Relaxed structures: GaAs0.1875P0.8125/In0.125Al0.125Ga0.75P on Al0.4375Ga0.5625P(001)

Each layer is strained to the substrate's lattice, and an alloy is one quasirandom cell.

Bulk In0.125Al0.125Ga0.75P, strained in its (001) plane (2 Al, 12 Ga, 2 In and 16 P atoms), relaxed in r2SCAN+rVV10:
32
Lattice="7.7032 0 0 0 7.7032 0 0 0 11.0813" pbc="T T T"
Al 0.021 0.017 0.663
Ga 3.832 0.016 0.672
In 0.02 3.839 0.667
Ga 3.826 3.833 0.677
P 5.781 0.096 1.988
P 1.925 0.001 2.084
P 5.682 3.758 2.078
P 2.015 3.855 2.17
Ga 1.942 1.91 3.491
Ga 5.758 1.906 3.485
Ga 1.947 5.796 3.5
In 5.766 5.799 3.485
P 7.702 1.924 4.847
P 3.85 1.911 4.872
P 0.093 5.778 4.935
P 3.765 5.787 4.96
Ga 0.018 0.019 6.255
Ga 3.837 0.018 6.256
Ga 0.017 3.832 6.256
Ga 3.836 3.83 6.259
P 1.941 0.015 7.618
P 1.928 3.839 7.639
P 5.775 3.849 7.615
P 5.765 7.701 7.594
Ga 1.942 1.914 8.977
Ga 5.756 1.91 8.971
Ga 1.947 5.793 8.979
Al 5.76 5.788 8.979
P 0.009 1.833 10.275
P 0.002 5.873 10.298
P 3.835 1.926 10.366
P 3.851 5.775 10.392

A superlattice of the two layers (3 Al, 5 As, 41 Ga, 4 In and 43 P atoms), relaxed in r2SCAN:
96
Lattice="7.7032 0 0 0 7.7032 0 0 0 33.119" pbc="T T T"
Ga 3.876 0.009 0.712
Ga 7.681 0.022 0.685
Ga 0.024 3.831 0.705
Ga 3.832 3.841 0.703
P 5.775 3.859 2.034
As 1.924 0.016 2.115
P 1.933 3.838 2.095
P 5.78 7.697 2.072
Ga 5.742 1.944 3.396
Ga 5.78 5.76 3.432
Ga 1.971 1.974 3.5
Ga 1.925 5.733 3.493
P 3.884 1.945 4.837
As 7.679 1.944 4.839
P 3.871 5.762 4.821
P 7.686 5.759 4.826
Ga 3.866 3.859 6.212
Ga 7.692 3.897 6.249
Ga 3.899 7.7 6.162
Ga 7.656 7.658 6.201
P 1.932 3.861 7.577
P 5.773 3.862 7.582
As 1.933 7.7 7.58
P 5.77 7.696 7.586
Ga 5.781 1.94 8.929
Ga 5.774 5.767 8.937
Ga 1.921 1.975 8.977
Ga 1.928 5.734 8.984
P 7.685 1.947 10.321
P 3.868 1.953 10.301
P 3.869 5.755 10.295
P 7.684 5.763 10.316
Ga 7.655 0.001 11.649
Ga 3.895 7.695 11.594
Ga 3.869 3.865 11.686
Ga 7.684 3.859 11.709
P 1.938 3.875 13.037
As 1.954 7.69 13.003
P 5.743 7.697 13.021
P 5.763 3.866 13.077
Ga 5.708 1.912 14.385
Ga 1.989 1.961 14.373
Ga 5.75 5.8 14.431
Ga 1.948 5.755 14.452
As 0.013 1.835 15.714
P 3.831 1.933 15.81
P 3.852 5.772 15.85
P 7.698 5.867 15.751
Ga 3.825 0.017 17.194
Ga 3.834 3.833 17.209
In 0.012 3.873 17.237
Al 0.023 7.68 17.224
P 5.77 0.089 18.52
P 5.67 3.757 18.628
P 1.933 7.692 18.624
P 2.025 3.857 18.707
Ga 1.943 1.907 20.018
Ga 5.757 1.899 20.016
Ga 1.958 5.79 20.041
In 5.756 5.801 20.026
P 0 1.92 21.371
P 3.85 1.906 21.4
P 0.093 5.776 21.459
P 3.765 5.785 21.503
Ga 0.018 0.016 22.776
Ga 3.837 0.018 22.786
Ga 0.016 3.829 22.775
Ga 3.837 3.824 22.784
P 1.938 0.013 24.136
P 5.777 3.846 24.134
P 5.767 7.699 24.115
P 1.926 3.835 24.156
Ga 1.94 1.911 25.489
Ga 5.758 1.908 25.486
Ga 1.945 5.79 25.488
Al 5.762 5.785 25.492
P 0.01 1.832 26.786
P 0.003 5.872 26.808
P 3.834 1.924 26.87
P 3.849 5.774 26.895
Al 0.02 0.017 28.247
Ga 3.832 0.014 28.252
In 0.027 3.837 28.254
Ga 3.822 3.832 28.255
P 5.78 0.095 29.567
P 5.679 3.755 29.646
P 1.926 0.002 29.66
P 2.019 3.853 29.756
Ga 1.947 1.904 31.072
Ga 5.754 1.911 31.054
Ga 1.949 5.802 31.074
In 5.77 5.791 31.052
P 7.697 1.929 32.411
P 3.857 1.909 32.453
P 0.093 5.775 32.503
P 3.77 5.791 32.524
